Relaxed crystal structures

Ti2SnO6 (Pbcn), relaxed in r2SCAN:
{"group": "Pbcn", "cell": {"a": 13.824, "b": 5.588, "c": 5.007}, "sites": [["Sn", "4c", 0, 0.177, 0.25], ["Ti", "8d", 0.1694, 0.3337, 0.7569], ["O", "8d", 0.0938, 0.3964, 0.4389], ["O", "8d", 0.0798, 0.116, 0.9107], ["O", "8d", 0.2573, 0.1236, 0.5911]]}

TiSnO4 (Pnc2), relaxed in r2SCAN:
{"group": "Pnc2", "cell": {"a": 5.05, "b": 4.652, "c": 5.671}, "sites": [["Ti", "2a", 0, 0, 0.172], ["Sn", "2b", 0.5, 0, 0.8186], ["O", "4c", 0.1611, 0.2623, 0.3693], ["O", "4c", 0.318, 0.7211, 0.5955]]}

Ti2SnO6 (P321), relaxed in r2SCAN:
{"group": "P321", "cell": {"a": 8.584, "c": 4.557}, "sites": [["Ti", "1a", 0, 0, 0], ["Ti", "2d", "1/3", "2/3", 0.5076], ["Ti", "3f", 0.6956, 0, 0.5], ["Sn", "3e", 0.3596, 0, 0], ["O", "6g", 0.1148, 0.8957, 0.7655], ["O", "6g", 0.4222, 0.537, 0.7327], ["O", "6g", 0.2214, 0.7775, 0.2747]]}

Ti4Sn5O18 (P321), relaxed in r2SCAN:
{"group": "P321", "cell": {"a": 8.723, "c": 4.574}, "sites": [["Ti", "1a", 0, 0, 0], ["Sn", "2d", "1/3", "2/3", 0.5067], ["Ti", "3f", 0.7028, 0, 0.5], ["Sn", "3e", 0.359, 0, 0], ["O", "6g", 0.1133, 0.8966, 0.7665], ["O", "6g", 0.4239, 0.5302, 0.7397], ["O", "6g", 0.2176, 0.7831, 0.273]]}

Ti2SnO6 (C2/c), relaxed in r2SCAN:
{"group": "C2/c", "cell": {"a": 14.246, "b": 5.546, "c": 5.137, "beta": 99.53}, "sites": [["Sn", "4e", 0, 0.1663, 0.25], ["Ti", "8f", 0.1655, 0.3425, 0.8285], ["O", "8f", 0.0948, 0.3856, 0.4747], ["O", "8f", 0.077, 0.1236, 0.9494], ["O", "8f", 0.2413, 0.3939, 0.1829]]}

TiSnO4 (Pca21), relaxed in r2SCAN:
{"group": "Pca2_1", "cell": {"a": 5.335, "b": 5.582, "c": 9.424}, "sites": [["Ti", "4a", 0.856, 0.8603, 0.129], ["Sn", "4a", 0.1438, 0.6493, 0.8705], ["O", "4a", 0.1776, 0.909, 0.0189], ["O", "4a", 0.8261, 0.6064, 0.9951], ["O", "4a", 0.54, 0.8714, 0.2301], ["O", "4a", 0.4798, 0.6418, 0.7689]]}

TiSnO4 (Pbca), relaxed in r2SCAN:
{"group": "Pbca", "cell": {"a": 18.778, "b": 5.594, "c": 5.166}, "sites": [["Ti", "8c", 0.0629, 0.0928, 0.868], ["Sn", "8c", 0.1859, 0.9182, 0.3648], ["O", "8c", 0.0064, 0.1426, 0.1863], ["O", "8c", 0.1149, 0.1329, 0.5456], ["O", "8c", 0.1297, 0.8769, 0.0248], ["O", "8c", 0.2462, 0.8501, 0.6886]]}

ZrTi4Sn3O16 (Pc), relaxed in r2SCAN:
{"group": "Pc", "cell": {"a": 18.938, "b": 5.578, "c": 5.162, "beta": 90.69}, "sites": [["Ti", "2a", 0.061, 0.8368, 0.868], ["Ti", "2a", 0.4387, 0.342, 0.8397], ["Ti", "2a", 0.5636, 0.8422, 0.6093], ["Ti", "2a", 0.9354, 0.3413, 0.6271], ["Zr", "2a", 0.1857, 0.6909, 0.3474], ["Sn", "2a", 0.3164, 0.172, 0.3294], ["Sn", "2a", 0.6859, 0.6691, 0.1182], ["Sn", "2a", 0.8132, 0.1689, 0.124], ["O", "2a", 0.0048, 0.8888, 0.1856], ["O", "2a", 0.4945, 0.3925, 0.1607], ["O", "2a", 0.5073, 0.893, 0.2885], ["O", "2a", 0.991, 0.3917, 0.3081], ["O", "2a", 0.1143, 0.8932, 0.5552], ["O", "2a", 0.3865, 0.3844, 0.5164], ["O", "2a", 0.615, 0.8829, 0.9341], ["O", "2a", 0.8834, 0.3834, 0.9452], ["O", "2a", 0.1283, 0.6191, 0.0092], ["O", "2a", 0.3717, 0.1275, -0.0092], ["O", "2a", 0.6298, 0.6266, 0.4555], ["O", "2a", 0.8689, 0.126, 0.4662], ["O", "2a", 0.2457, 0.5968, 0.6713], ["O", "2a", 0.2553, 0.0937, 0.6448], ["O", "2a", 0.7454, 0.5999, 0.797], ["O", "2a", 0.7531, 0.0994, 0.798]]}

TiSnO4 (Pc), relaxed in r2SCAN:
{"group": "Pc", "cell": {"a": 23.421, "b": 5.602, "c": 5.143, "beta": 89.8}, "sites": [["Ti", "2a", 0.0505, 0.8419, 0.868], ["Ti", "2a", 0.351, 0.342, 0.8632], ["Ti", "2a", 0.452, 0.8422, 0.6254], ["Ti", "2a", 0.6491, 0.1577, 0.1325], ["Ti", "2a", 0.9495, 0.3419, 0.6336], ["Sn", "2a", 0.1493, 0.669, 0.3632], ["Sn", "2a", 0.2522, 0.169, 0.3615], ["Sn", "2a", 0.5507, 0.6671, 0.1269], ["Sn", "2a", 0.7477, 0.6706, 0.1393], ["Sn", "2a", 0.8507, 0.1694, 0.1386], ["O", "2a", 0.0051, 0.8925, 0.1877], ["O", "2a", 0.0923, 0.8836, 0.5449], ["O", "2a", 0.1041, 0.6263, 0.0238], ["O", "2a", 0.1977, 0.5997, 0.6864], ["O", "2a", 0.2039, 0.0997, 0.6863], ["O", "2a", 0.2974, 0.1263, 0.0206], ["O", "2a", 0.3092, 0.3836, 0.5415], ["O", "2a", 0.3963, 0.392, 0.1816], ["O", "2a", 0.4066, 0.8927, 0.307], ["O", "2a", 0.4941, 0.8851, 0.9467], ["O", "2a", 0.5048, 0.6232, 0.4645], ["O", "2a", 0.5972, 0.6201, 0.7889], ["O", "2a", 0.6055, 0.1088, 0.8113], ["O", "2a", 0.6925, 0.1096, 0.4545], ["O", "2a", 0.7018, 0.6224, 0.4807], ["O", "2a", 0.7959, 0.5995, 0.8141], ["O", "2a", 0.8025, 0.1004, 0.8151], ["O", "2a", 0.8959, 0.1263, 0.4778], ["O", "2a", 0.9077, 0.3838, 0.9566], ["O", "2a", 0.9949, 0.3925, 0.3138]]}

Ti2Sn3O10 (Pca21), relaxed in r2SCAN:
{"group": "Pca2_1", "cell": {"a": 5.622, "b": 23.524, "c": 5.18}, "sites": [["Ti", "4a", 0.5936, 0.1487, 0.868], ["Ti", "4a", 0.0937, 0.2488, 0.6318], ["Sn", "4a", 0.417, 0.0509, 0.3648], ["Sn", "4a", 0.9173, 0.3465, 0.1353], ["Sn", "4a", 0.4206, 0.4487, 0.1334], ["O", "4a", 0.3508, 0.003, 0.6891], ["O", "4a", 0.3777, 0.0956, 0.0247], ["O", "4a", 0.6322, 0.1075, 0.5453], ["O", "4a", 0.6418, 0.1937, 0.186], ["O", "4a", 0.1418, 0.2038, 0.3136], ["O", "4a", 0.1327, 0.2901, 0.9543], ["O", "4a", 0.8776, 0.3019, 0.4752], ["O", "4a", 0.852, 0.3942, 0.8109], ["O", "4a", 0.353, 0.4015, 0.8064], ["O", "4a", 0.3553, 0.4956, 0.4615]]}

Ti3Sn2O10 (Pbcn), relaxed in r2SCAN:
{"group": "Pbcn", "cell": {"a": 23.508, "b": 5.556, "c": 5.193}, "sites": [["Ti", "4c", 0, 0.349, 0.25], ["Ti", "8d", 0.1005, 0.8467, 0.4871], ["Sn", "8d", 0.1988, 0.6678, 0.9793], ["O", "8d", 0.0435, 0.3865, 0.929], ["O", "8d", 0.0568, 0.887, 0.8057], ["O", "8d", 0.1423, 0.8824, 0.1633], ["O", "8d", 0.1538, 0.6266, 0.6397], ["O", "8d", 0.247, 0.6002, 0.3026]]}

Cd2TiSnO6 (P21/c), relaxed in HSEsol:
{"group": "P2_1/n", "cell": {"a": 5.335, "b": 5.459, "c": 7.69, "beta": 89.7}, "sites": [["Cd", "4e", 0.9892, 0.0437, 0.249], ["Ti", "2c", 0, 0.5, 0], ["Sn", "2b", 0.5, 0, 0], ["O", "4e", 0.1036, 0.4605, 0.244], ["O", "4e", 0.7043, 0.3056, 0.0535], ["O", "4e", 0.1906, 0.2064, 0.9443]]}

CaCd3Ti2Sn2O12 (P1), relaxed in HSEsol:
{"group": "P1", "cell": {"a": 5.35, "b": 5.466, "c": 7.697, "alpha": 90.08, "beta": 89.8, "gamma": 89.86}, "sites": [["Ca", "1a", 0.9879, 0.0536, 0.2497], ["Cd", "1a", 0.51, 0.5428, 0.2498], ["Cd", "1a", 0.0091, 0.9615, 0.7496], ["Cd", "1a", 0.4924, 0.4594, 0.7486], ["Ti", "1a", -0.0017, 0.507, 0.0003], ["Ti", "1a", 0.5014, -0.0007, 0.4968], ["Sn", "1a", 0.4998, 0.0011, -0.002], ["Sn", "1a", 0, 0.5029, 0.5012], ["O", "1a", 0.102, 0.4765, 0.2442], ["O", "1a", 0.4086, 0.9605, 0.256], ["O", "1a", 0.8993, 0.5378, 0.7562], ["O", "1a", 0.6003, 0.0489, 0.744], ["O", "1a", 0.709, 0.3023, 0.0571], ["O", "1a", 0.7919, 0.8046, 0.4526], ["O", "1a", 0.2979, 0.6923, 0.9464], ["O", "1a", 0.1969, 0.1894, 0.5436], ["O", "1a", 0.1842, 0.2, 0.9531], ["O", "1a", 0.3084, 0.707, 0.5578], ["O", "1a", 0.8068, 0.7911, 0.0501], ["O", "1a", 0.6934, 0.292, 0.4421]]}

Ti6Sn7O26 (C2/c), relaxed in r2SCAN:
{"group": "C2/c", "cell": {"a": 61.13, "b": 5.605, "c": 5.171, "beta": 92.25}, "sites": [["Sn", "4e", 0, 0.6711, 0.25], ["Sn", "8f", 0.0395, 0.1681, 0.2668], ["Sn", "8f", 0.1536, 0.6678, 0.0905], ["Sn", "8f", 0.1929, 0.1678, 0.1087], ["Ti", "8f", 0.0772, 0.3431, 0.7879], ["Ti", "8f", 0.1158, 0.8431, 0.5697], ["Ti", "8f", 0.2307, 0.3431, 0.623], ["O", "8f", 0.0182, 0.6029, 0.5856], ["O", "8f", 0.0211, 0.1023, 0.5828], ["O", "8f", 0.0567, 0.1271, 0.9351], ["O", "8f", 0.0613, 0.3831, 0.4582], ["O", "8f", 0.0946, 0.3922, 0.1143], ["O", "8f", 0.0985, 0.8922, 0.2435], ["O", "8f", 0.1318, 0.8826, 0.8996], ["O", "8f", 0.1363, 0.6272, 0.4225], ["O", "8f", 0.1721, 0.6003, 0.775], ["O", "8f", 0.1744, 0.1003, 0.7761], ["O", "8f", 0.2102, 0.1272, 0.4568], ["O", "8f", 0.2148, 0.3826, 0.9381], ["O", "8f", 0.2481, 0.3923, 0.3128]]}

Ti6Sn7O26 (P-421m), relaxed in r2SCAN:
{"group": "P-42_1m", "cell": {"a": 4.685, "c": 40.206}, "sites": [["Ti", "2c", 0, 0.5, 0.018], ["Ti", "2c", 0, 0.5, 0.9454], ["Ti", "2c", 0, 0.5, 0.0906], ["Ti", "2c", 0, 0.5, 0.8727], ["Ti", "2c", 0, 0.5, 0.1632], ["Ti", "2c", 0, 0.5, 0.8002], ["Sn", "2c", 0, 0.5, 0.2385], ["Sn", "2c", 0, 0.5, 0.7217], ["Sn", "2c", 0, 0.5, 0.3189], ["Sn", "2c", 0, 0.5, 0.641], ["Sn", "2c", 0, 0.5, 0.3994], ["Sn", "2c", 0, 0.5, 0.5604], ["Sn", "2c", 0, 0.5, 0.4799], ["O", "4e", 0.3058, 0.8058, 0.0182], ["O", "4e", 0.3058, 0.8058, 0.9455], ["O", "4e", 0.3059, 0.8059, 0.0908], ["O", "4e", 0.3059, 0.8059, 0.873], ["O", "4e", 0.3062, 0.8062, 0.1636], ["O", "4e", 0.3008, 0.8008, 0.8011], ["O", "4e", 0.309, 0.809, 0.2377], ["O", "4e", 0.306, 0.806, 0.7214], ["O", "4e", 0.3062, 0.8062, 0.3187], ["O", "4e", 0.3061, 0.8061, 0.6409], ["O", "4e", 0.3062, 0.8062, 0.3993], ["O", "4e", 0.3062, 0.8062, 0.5604], ["O", "4e", 0.3062, 0.8062, 0.4799]]}

Ti6Sn7O26 (P21), relaxed in r2SCAN:
{"group": "P2_1", "cell": {"a": 4.692, "b": 4.693, "c": 40.206, "beta": 90.01}, "sites": [["Ti", "2a", 0.7569, 0.4692, 0.0179], ["Ti", "2a", 0.7237, 0.4833, 0.9452], ["Ti", "2a", 0.7737, 0.5111, 0.0907], ["Ti", "2a", 0.7502, 0.525, 0.8724], ["Ti", "2a", 0.743, 0.5273, 0.1633], ["Ti", "2a", 0.765, 0.5115, 0.7998], ["Sn", "2a", 0.7487, 0.4966, 0.2389], ["Sn", "2a", 0.7504, 0.496, 0.7214], ["Sn", "2a", 0.7498, 0.4959, 0.3191], ["Sn", "2a", 0.7502, 0.496, 0.6408], ["Sn", "2a", 0.7498, 0.4961, 0.3995], ["Sn", "2a", 0.7501, 0.4961, 0.5604], ["Sn", "2a", 0.75, 0.4961, 0.4799], ["O", "2a", 0.0583, 0.7989, 0.0183], ["O", "2a", 0.4465, 0.1864, 0.0182], ["O", "2a", 0.0555, 0.8029, 0.9454], ["O", "2a", 0.4423, 0.1901, 0.9454], ["O", "2a", 0.0574, 0.8024, 0.091], ["O", "2a", 0.4442, 0.1891, 0.0909], ["O", "2a", 0.0533, 0.8057, 0.8728], ["O", "2a", 0.4412, 0.1926, 0.8729], ["O", "2a", 0.0543, 0.8065, 0.1638], ["O", "2a", 0.4416, 0.1929, 0.1639], ["O", "2a", 0.0507, 0.7985, 0.8006], ["O", "2a", 0.4484, 0.1962, 0.8007], ["O", "2a", 0.058, 0.8057, 0.2379], ["O", "2a", 0.4403, 0.1879, 0.238], ["O", "2a", 0.0565, 0.8022, 0.7211], ["O", "2a", 0.4444, 0.1903, 0.7211], ["O", "2a", 0.0558, 0.8022, 0.3189], ["O", "2a", 0.4434, 0.1901, 0.3189], ["O", "2a", 0.0564, 0.8021, 0.6407], ["O", "2a", 0.4441, 0.19, 0.6407], ["O", "2a", 0.0561, 0.8021, 0.3994], ["O", "2a", 0.4437, 0.19, 0.3994], ["O", "2a", 0.0563, 0.8021, 0.5603], ["O", "2a", 0.4439, 0.19, 0.5603], ["O", "2a", 0.0562, 0.8021, 0.4799], ["O", "2a", 0.4438, 0.19, 0.4799]]}

Ti6Sn7O26 (P21/c), relaxed in r2SCAN:
{"group": "P2_1/c", "cell": {"a": 33.252, "b": 4.648, "c": 5.671, "beta": 88.43}, "sites": [["Sn", "2a", 0, 0, 0], ["Sn", "4e", 0.0811, -0.0002, 0.2961], ["Sn", "4e", 0.1622, 0, 0.5921], ["Sn", "4e", 0.2434, -0.0009, 0.8859], ["Ti", "4e", 0.3202, -0.0042, 0.2161], ["Ti", "4e", 0.3918, 0.0021, 0.8361], ["Ti", "4e", 0.464, -0.0015, 0.1889], ["O", "4e", 0.0254, 0.1988, 0.2825], ["O", "4e", 0.0556, 0.801, 0.0138], ["O", "4e", 0.1066, 0.1997, 0.578], ["O", "4e", 0.1366, 0.7999, 0.3107], ["O", "4e", 0.188, 0.2016, 0.8726], ["O", "4e", 0.2174, 0.7965, 0.6081], ["O", "4e", 0.2696, 0.2014, 0.1646], ["O", "4e", 0.2962, 0.7667, 0.9192], ["O", "4e", 0.3438, 0.2285, 0.9073], ["O", "4e", 0.3678, 0.7682, 0.1409], ["O", "4e", 0.4161, 0.2282, 0.1332], ["O", "4e", 0.4397, 0.7714, 0.8911], ["O", "4e", 0.4882, 0.2296, 0.8828]]}
